Relaxed structures from a DFT study of the hcp Ru(0001) / CsCl-type NiAl(110) junction

They can include metastable forms and reference structures, such as a clean host or a free molecule. Learned potentials proposed many of the starting structures, and made any amorphous part.

The stack (35 Al, 35 Ni and 65 Ru atoms), relaxed in r2SCAN under constraints:
135
Lattice="7.0848 0 0 2.4468 11.5406 0 0 0 32" pbc="T T F"
Ru 3.029 0.592 6.5
Ru 0.493 1.479 6.5
Ru 5.041 2.367 6.5
Ru 2.504 3.255 6.5
Ru 7.052 4.143 6.5
Ru 4.515 5.03 6.5
Ru 1.979 5.918 6.5
Ru 6.527 6.806 6.5
Ru 3.99 7.694 6.5
Ru 8.538 8.581 6.5
Ru 6.001 9.469 6.5
Ru 3.465 10.357 6.5
Ru 8.013 11.244 6.5
Ru 0.003 0 8.635
Ru 4.551 0.888 8.635
Ru 2.014 1.776 8.635
Ru 6.562 2.663 8.635
Ru 4.026 3.551 8.635
Ru 1.489 4.439 8.635
Ru 6.037 5.327 8.635
Ru 3.5 6.214 8.635
Ru 8.048 7.102 8.635
Ru 5.512 7.99 8.635
Ru 2.975 8.878 8.635
Ru 7.523 9.765 8.635
Ru 4.986 10.653 8.635
Ru 3.036 0.587 10.763
Ru 0.488 1.48 10.762
Ru 5.042 2.368 10.767
Ru 2.495 3.26 10.771
Ru 7.047 4.148 10.779
Ru 4.506 5.036 10.782
Ru 1.973 5.926 10.788
Ru 6.522 6.807 10.787
Ru 3.987 7.698 10.787
Ru 8.541 8.576 10.782
Ru 6.002 9.467 10.776
Ru 3.472 10.349 10.771
Ru 8.012 11.24 10.765
Ru 4.566 0.878 12.896
Ru 2.009 1.767 12.868
Ru 6.559 2.663 12.901
Ru 4.005 3.55 12.888
Ru 1.468 4.45 12.914
Ru 6.013 5.334 12.919
Ru 3.48 6.228 12.933
Ru 8.033 7.105 12.942
Ru 5.504 7.998 12.932
Ru 2.977 8.873 12.939
Ru 7.528 9.766 12.907
Ru 5.003 10.645 12.914
Ru 2.455 11.536 12.875
Ru 3.065 0.651 14.967
Ru 0.514 1.469 14.964
Ru 5.038 2.412 14.971
Ru 2.475 3.225 14.962
Ru 7.01 4.16 15.008
Ru 4.468 4.987 15.013
Ru 1.933 5.915 15.035
Ru 3.971 7.703 15.038
Ru 6.02 9.492 15.019
Ru 3.491 10.421 15.003
Ru 8.055 11.252 14.996
Ru 6.488 6.796 15.071
Ru 8.535 8.616 15.056
Al 5.079 1.059 17.139
Al 5.149 10.924 17.138
Ni 0.335 0.209 17.205
Ni 2.754 1.922 17.208
Al 7.504 2.763 17.15
Ni 5.172 3.618 17.225
Al 2.814 4.438 17.161
Ni 7.533 5.279 17.242
Al 5.174 6.057 17.205
Ni 2.809 6.892 17.248
Al 7.553 7.671 17.222
Ni 5.206 8.455 17.234
Al 2.823 9.291 17.177
Ni 7.524 10.077 17.219
Ni 3.901 0.255 19.161
Al 1.56 1.078 19.172
Ni 6.301 1.902 19.152
Al 3.96 2.728 19.178
Ni 1.622 3.55 19.173
Al 6.352 4.379 19.207
Ni 3.995 5.19 19.218
Al 1.64 6.029 19.226
Ni 6.358 6.846 19.249
Al 4 7.677 19.227
Ni 8.725 8.512 19.241
Al 6.352 9.322 19.22
Ni 3.988 10.159 19.198
Al 8.71 10.969 19.197
Ni 0.391 0.257 21.221
Al 5.12 1.073 21.201
Ni 2.768 1.895 21.215
Al 7.501 2.72 21.204
Ni 5.148 3.537 21.22
Al 2.792 4.365 21.219
Ni 7.524 5.192 21.228
Al 5.166 6.014 21.234
Ni 2.815 6.844 21.234
Al 7.543 7.67 21.237
Ni 5.186 8.491 21.235
Al 2.83 9.325 21.229
Ni 7.555 10.145 21.231
Al 5.195 10.97 21.213
Ni 3.942 0.247 23.235
Al 1.587 1.071 23.235
Ni 6.316 1.895 23.235
Al 3.96 2.719 23.235
Ni 1.605 3.544 23.235
Al 6.334 4.368 23.235
Ni 3.979 5.192 23.235
Al 1.623 6.017 23.235
Ni 6.352 6.841 23.235
Al 3.997 7.665 23.235
Ni 8.726 8.49 23.235
Al 6.371 9.314 23.235
Ni 4.015 10.138 23.235
Al 8.744 10.963 23.235
Ni 0.4 0.247 25.252
Al 5.129 1.071 25.252
Ni 2.773 1.895 25.252
Al 7.503 2.719 25.252
Ni 5.147 3.544 25.252
Al 2.792 4.368 25.252
Ni 7.521 5.192 25.252
Al 5.165 6.017 25.252
Ni 2.81 6.841 25.252
Al 7.539 7.665 25.252
Ni 5.184 8.49 25.252
Al 2.828 9.314 25.252
Ni 7.558 10.138 25.252
Al 5.202 10.963 25.252

The stack (35 Al, 35 Ni and 65 Ru atoms), relaxed in r2SCAN under constraints:
135
Lattice="7.0848 0 0 2.4468 11.5406 0 0 0 32" pbc="T T F"
Ru 3.029 0.592 6.5
Ru 0.493 1.479 6.5
Ru 5.041 2.367 6.5
Ru 2.504 3.255 6.5
Ru 7.052 4.143 6.5
Ru 4.515 5.03 6.5
Ru 1.979 5.918 6.5
Ru 6.527 6.806 6.5
Ru 3.99 7.694 6.5
Ru 8.538 8.581 6.5
Ru 6.001 9.469 6.5
Ru 3.465 10.357 6.5
Ru 8.013 11.244 6.5
Ru 0.003 0 8.635
Ru 4.551 0.888 8.635
Ru 2.014 1.776 8.635
Ru 6.562 2.663 8.635
Ru 4.026 3.551 8.635
Ru 1.489 4.439 8.635
Ru 6.037 5.327 8.635
Ru 3.5 6.214 8.635
Ru 8.048 7.102 8.635
Ru 5.512 7.99 8.635
Ru 2.975 8.878 8.635
Ru 7.523 9.765 8.635
Ru 4.986 10.653 8.635
Ru 3.032 0.584 10.766
Ru 0.495 1.479 10.762
Ru 5.048 2.366 10.759
Ru 2.499 3.257 10.759
Ru 7.05 4.142 10.77
Ru 4.506 5.034 10.777
Ru 1.972 5.922 10.781
Ru 6.517 6.81 10.786
Ru 3.982 7.698 10.788
Ru 8.531 8.583 10.788
Ru 5.998 9.471 10.783
Ru 3.465 10.349 10.778
Ru 8.01 11.241 10.772
Ru 4.555 0.889 12.882
Ru 2.023 1.765 12.88
Ru 6.569 2.651 12.908
Ru 4.026 3.538 12.881
Ru 1.482 4.431 12.905
Ru 6.017 5.319 12.901
Ru 3.475 6.224 12.924
Ru 8.023 7.106 12.922
Ru 5.491 7.995 12.927
Ru 2.961 8.874 12.943
Ru 7.516 9.77 12.943
Ru 4.99 10.655 12.936
Ru 2.456 11.538 12.891
Ru 3.076 0.647 15.027
Ru 0.549 1.47 14.999
Ru 5.069 2.394 15.004
Ru 2.535 3.241 14.958
Ru 7.045 4.168 14.979
Ru 4.485 5.003 14.966
Ru 1.92 5.919 15.017
Ru 6.468 6.755 15.023
Ru 5.96 9.465 15.031
Ru 3.448 10.397 15.027
Ru 8.042 11.326 14.977
Ru 3.95 7.686 15.056
Ru 8.511 8.561 15.087
Al 7.002 2.727 17.142
Al 7.244 10.311 17.06
Ni 7.027 0.21 17.209
Ni 4.68 1.159 17.15
Ni 2.306 1.987 17.181
Ni 4.754 3.706 17.193
Al 2.416 4.495 17.156
Ni 7.165 5.299 17.243
Al 4.844 6.187 17.179
Al 7.271 7.693 17.219
Al 2.659 9.322 17.202
Al 4.745 11.111 17.181
Ni 2.495 6.972 17.261
Ni 5.002 8.648 17.281
Al 3.59 2.764 19.117
Ni 1.222 3.622 19.147
Ni 3.544 0.302 19.216
Al 1.188 1.164 19.197
Ni 5.916 1.994 19.208
Al 5.97 4.453 19.193
Ni 3.637 5.272 19.184
Al 1.301 6.105 19.22
Ni 6.042 6.921 19.23
Al 3.689 7.753 19.237
Ni 8.407 8.621 19.206
Ni 3.665 10.243 19.245
Al 6.022 9.39 19.302
Al 8.396 11.102 19.279
Al 4.765 1.155 21.229
Ni 2.417 1.984 21.218
Al 7.14 2.806 21.209
Ni 4.774 3.613 21.208
Al 2.44 4.437 21.202
Ni 7.183 5.271 21.22
Al 4.828 6.082 21.227
Ni 2.484 6.91 21.238
Al 7.213 7.742 21.238
Al 2.491 9.395 21.242
Al 4.857 11.05 21.241
Ni 7.145 0.342 21.261
Ni 4.835 8.554 21.268
Ni 7.224 10.217 21.256
Ni 3.6 0.321 23.244
Al 1.245 1.145 23.244
Ni 5.974 1.97 23.244
Al 3.619 2.794 23.244
Ni 1.263 3.618 23.244
Al 5.992 4.443 23.244
Ni 3.637 5.267 23.244
Al 8.366 6.091 23.244
Ni 6.011 6.916 23.244
Al 3.655 7.74 23.244
Ni 8.384 8.564 23.244
Al 6.029 9.388 23.244
Ni 3.673 10.213 23.244
Al 8.403 11.037 23.244
Ni 7.143 0.321 25.261
Al 4.787 1.145 25.261
Ni 2.432 1.97 25.261
Al 7.161 2.794 25.261
Ni 4.805 3.618 25.261
Al 2.45 4.443 25.261
Ni 7.179 5.267 25.261
Al 4.824 6.091 25.261
Ni 2.468 6.916 25.261
Al 7.197 7.74 25.261
Ni 4.842 8.564 25.261
Al 2.486 9.388 25.261
Ni 7.216 10.213 25.261
Al 4.86 11.037 25.261

One of the parted halves (65 Ru atoms), relaxed in r2SCAN with the first 26 atoms held:
65
Lattice="7.0848 0 0 2.4468 11.5406 0 0 0 32" pbc="T T F"
Ru 3.029 0.592 6.5
Ru 0.493 1.479 6.5
Ru 5.041 2.367 6.5
Ru 2.504 3.255 6.5
Ru 7.052 4.143 6.5
Ru 4.515 5.03 6.5
Ru 1.979 5.918 6.5
Ru 6.527 6.806 6.5
Ru 3.99 7.694 6.5
Ru 8.538 8.581 6.5
Ru 6.001 9.469 6.5
Ru 3.465 10.357 6.5
Ru 8.013 11.244 6.5
Ru 0.003 0 8.635
Ru 4.551 0.888 8.635
Ru 2.014 1.776 8.635
Ru 6.562 2.663 8.635
Ru 4.026 3.551 8.635
Ru 1.489 4.439 8.635
Ru 6.037 5.327 8.635
Ru 3.5 6.214 8.635
Ru 8.048 7.102 8.635
Ru 5.512 7.99 8.635
Ru 2.975 8.878 8.635
Ru 7.523 9.765 8.635
Ru 4.986 10.653 8.635
Ru 3.027 0.594 10.772
Ru 0.49 1.482 10.772
Ru 5.038 2.37 10.771
Ru 2.501 3.258 10.772
Ru 7.049 4.145 10.772
Ru 4.513 5.033 10.771
Ru 1.976 5.921 10.772
Ru 6.524 6.809 10.772
Ru 3.987 7.696 10.771
Ru 8.535 8.584 10.771
Ru 5.999 9.472 10.771
Ru 3.462 10.359 10.772
Ru 8.01 11.247 10.772
Ru 0 0.001 12.924
Ru 4.549 0.888 12.925
Ru 2.012 1.776 12.925
Ru 6.56 2.664 12.925
Ru 4.024 3.551 12.924
Ru 1.487 4.439 12.925
Ru 6.035 5.327 12.925
Ru 3.498 6.215 12.925
Ru 8.046 7.103 12.925
Ru 5.509 7.99 12.924
Ru 2.973 8.878 12.925
Ru 7.521 9.766 12.925
Ru 4.984 10.653 12.925
Ru 3.025 0.591 14.981
Ru 0.487 1.479 14.981
Ru 5.036 2.367 14.98
Ru 2.499 3.254 14.981
Ru 7.048 4.142 14.98
Ru 4.511 5.029 14.98
Ru 1.973 5.918 14.98
Ru 6.522 6.805 14.98
Ru 3.985 7.693 14.981
Ru 8.534 8.58 14.98
Ru 5.997 9.469 14.981
Ru 3.46 10.356 14.98
Ru 8.007 11.244 14.98

One of the parted halves (35 Al and 35 Ni atoms), relaxed in r2SCAN with the first 28 atoms held:
70
Lattice="7.0848 0 0 2.4468 11.5406 0 0 0 32" pbc="T T F"
Ni 3.942 0.247 23.235
Al 1.587 1.071 23.235
Ni 6.316 1.895 23.235
Al 3.96 2.719 23.235
Ni 1.605 3.544 23.235
Al 6.334 4.368 23.235
Ni 3.979 5.192 23.235
Al 1.623 6.017 23.235
Ni 6.352 6.841 23.235
Al 3.997 7.665 23.235
Ni 8.726 8.49 23.235
Al 6.371 9.314 23.235
Ni 4.015 10.138 23.235
Al 8.744 10.963 23.235
Ni 0.4 0.247 25.252
Al 5.129 1.071 25.252
Ni 2.773 1.895 25.252
Al 7.503 2.719 25.252
Ni 5.147 3.544 25.252
Al 2.792 4.368 25.252
Ni 7.521 5.192 25.252
Al 5.165 6.017 25.252
Ni 2.81 6.841 25.252
Al 7.539 7.665 25.252
Ni 5.184 8.49 25.252
Al 2.828 9.314 25.252
Ni 7.558 10.138 25.252
Al 5.202 10.963 25.252
Al 5.129 1.072 17.125
Al 7.502 2.721 17.127
Al 2.791 4.37 17.126
Al 5.165 6.018 17.126
Al 7.539 7.666 17.126
Al 2.827 9.315 17.126
Al 5.201 10.964 17.126
Ni 0.399 0.248 17.299
Ni 2.774 1.897 17.299
Ni 5.147 3.545 17.298
Ni 7.52 5.193 17.299
Ni 2.81 6.843 17.299
Ni 5.183 8.491 17.299
Ni 7.556 10.14 17.299
Ni 3.942 0.248 19.234
Al 1.586 1.072 19.2
Ni 6.315 1.896 19.234
Al 3.96 2.721 19.2
Ni 1.605 3.545 19.234
Al 6.334 4.369 19.201
Ni 3.979 5.194 19.234
Al 1.623 6.018 19.2
Ni 6.352 6.842 19.234
Al 3.996 7.667 19.201
Ni 8.725 8.49 19.234
Al 6.37 9.315 19.2
Ni 4.014 10.14 19.234
Al 8.744 10.963 19.2
Ni 0.399 0.246 21.218
Al 5.129 1.071 21.229
Ni 2.774 1.896 21.217
Al 7.503 2.72 21.229
Ni 5.147 3.544 21.218
Al 2.792 4.369 21.229
Ni 7.521 5.193 21.218
Al 5.165 6.017 21.229
Ni 2.81 6.841 21.218
Al 7.539 7.666 21.229
Ni 5.184 8.49 21.218
Al 2.828 9.314 21.229
Ni 7.557 10.139 21.218
Al 5.202 10.963 21.229
